Relaxed surfaces of BaSnHgTe4 (P4/nbm)

Miller indices refer to the conventional cell with roughly a = 8.6 Å, c = 7.1 Å. A slab's termination, or an adsorbate's site, needn't be the most stable one. Unless it was free, the lattice is the bulk crystal's, which may come from another functional.

A (100) slab (4 Ba, 4 Hg, 4 Sn and 16 Te atoms), relaxed in r2SCAN+rVV10:
28
Lattice="7.2458 0 0 0 8.5578 0 0 0 31.6979" pbc="T T F"
Te 5.565 2.704 7.862
Te 1.681 5.853 7.862
Hg 3.623 4.279 9.249
Sn 0 4.279 9.368
Ba 0 0 9.53
Te 1.769 2.751 10.891
Te 5.477 5.807 10.891
Te 5.488 1.519 12.203
Te 1.758 7.039 12.203
Sn 0 0 13.737
Ba 0 4.279 13.66
Hg 3.623 0 13.768
Te 1.739 1.545 15.262
Te 5.507 7.012 15.262
Te 5.507 2.733 16.436
Te 1.739 5.824 16.436
Hg 3.623 4.279 17.93
Ba 0 0 18.037
Sn 0 4.279 17.96
Te 1.758 2.76 19.495
Te 5.488 5.797 19.495
Te 5.477 1.528 20.807
Te 1.769 7.03 20.807
Ba 0 4.279 22.168
Sn 0 0 22.33
Hg 3.623 0 22.449
Te 1.681 1.574 23.836
Te 5.565 6.983 23.836

A (210) slab (6 Ba, 6 Hg, 6 Sn and 24 Te atoms), relaxed in r2SCAN+rVV10 with the first 16 atoms held:
42
Lattice="7.2458 0 0 0 19.1358 0 0 0 29.4749" pbc="T T F"
Te 1.75 7.794 12.552
Te 5.496 9.428 13.096
Te 5.496 17.907 13.641
Ba 0 1.914 13.781
Sn 0 11.481 13.781
Hg 3.623 11.481 13.781
Te 5.496 5.056 13.921
Te 5.496 13.535 14.465
Te 1.75 15.169 15.01
Te 1.75 4.512 15.554
Ba 0 7.654 15.694
Sn 0 17.222 15.694
Hg 3.623 17.222 15.694
Te 1.75 10.797 15.834
Te 1.75 0.14 16.379
Te 5.496 1.774 16.923
Te 1.648 0.489 7.886
Ba 0.084 3.512 8.594
Te 5.562 16.819 9.188
Te 5.68 6.293 9.764
Hg 3.557 18.684 9.862
Sn 7.184 18.916 9.945
Te 5.367 1.771 10.649
Te 1.913 3.665 11.342
Te 1.703 12.203 11.739
Sn 0.08 5.707 11.923
Hg 3.756 6.022 11.877
Ba 7.199 15.254 11.985
Te 1.716 18.302 11.99
Te 5.53 10.402 17.485
Ba 0.046 13.45 17.49
Hg 3.49 3.546 17.598
Sn 7.165 3.86 17.551
Te 5.543 16.501 17.736
Te 5.333 5.903 18.133
Te 1.878 7.797 18.826
Sn 0.062 9.788 19.53
Hg 3.689 10.019 19.613
Te 1.566 3.275 19.711
Te 1.684 11.884 20.287
Ba 7.162 6.056 20.881
Te 5.598 9.079 21.589

A (211) slab (8 Ba, 8 Hg, 8 Sn and 32 Te atoms), relaxed in r2SCAN+rVV10:
56
Lattice="11.2133 0 0 1.849 13.9841 0 0 0 27.6444" pbc="T T F"
Te 0.091 0.217 8.032
Te 12.089 7.395 8.133
Ba 6.596 4.406 8.276
Te 3.554 2.901 8.444
Te 7.568 7.769 8.438
Sn 1.969 11.538 8.426
Hg 1.867 4.91 8.501
Te 4.217 10.154 8.624
Te 6.549 0.881 8.717
Te 10.74 10.745 9.25
Te 9.89 3.819 9.317
Sn 9.83 6.558 9.499
Ba 5.113 13.625 9.643
Hg 10.798 13.611 9.637
Hg 7.387 8.675 11.126
Ba 1.856 8.808 11.275
Sn 6.55 1.77 11.354
Te 7.423 11.554 11.512
Te 6.518 4.546 11.67
Te 2.829 12.191 12.002
Te 1.782 5.277 12.074
Te 9.827 7.5 12.132
Te 8.856 0.562 12.325
Te 4.247 1.03 12.737
Te 5.064 8.131 12.719
Hg 4.037 3.845 12.935
Ba 9.781 4.003 12.921
Sn 5.129 10.9 12.92
Sn 1.834 6.162 14.725
Ba 8.396 13.06 14.724
Hg 2.927 13.218 14.709
Te 0.867 2.048 14.907
Te 1.9 8.931 14.926
Te 7.472 2.517 15.319
Te 8.35 9.562 15.513
Te 4.134 4.871 15.643
Te 5.182 11.785 15.571
Te 11.659 12.516 15.974
Te 10.754 5.508 16.133
Sn 9.778 1.308 16.29
Ba 5.107 8.254 16.369
Hg 10.79 8.388 16.519
Ba 1.851 3.437 18.002
Hg 7.379 3.451 18.007
Sn 8.347 10.505 18.146
Te 8.287 13.243 18.327
Te 7.437 6.317 18.395
Te 9.779 2.197 18.928
Te 2.747 6.908 19.021
Hg 5.097 12.152 19.143
Te 1.56 0.177 19.2
Sn 4.995 5.524 19.219
Te 10.609 9.293 19.207
Ba 11.581 12.657 19.369
Te 6.087 9.667 19.511
Te 5.023 2.861 19.612

A (110) slab (4 Ba, 4 Hg, 4 Sn and 16 Te atoms), relaxed in r2SCAN+rVV10:
28
Lattice="7.2458 0 0 0 12.1025 0 0 0 27.9025" pbc="T T F"
Ba 0 0 8.482
Te 5.632 3.016 8.738
Te 1.613 9.087 8.738
Sn 0.085 3.096 10.929
Hg 3.731 3.339 10.912
Te 1.745 5.289 10.852
Te 5.501 6.814 10.852
Hg 3.514 8.764 10.912
Sn 7.161 9.007 10.929
Te 1.895 0.971 11.03
Te 5.35 11.132 11.03
Te 5.554 3.032 13.072
Te 1.692 9.07 13.072
Ba 0 0 13.941
Ba 0 6.051 13.962
Te 1.692 3.019 14.831
Te 5.554 9.084 14.831
Te 5.35 5.081 16.873
Te 1.895 7.022 16.873
Hg 3.514 2.713 16.991
Sn 7.161 2.956 16.974
Sn 0.085 9.147 16.974
Hg 3.731 9.39 16.991
Te 5.501 0.763 17.05
Te 1.745 11.34 17.05
Te 1.613 3.035 19.165
Te 5.632 9.067 19.165
Ba 0 6.051 19.42
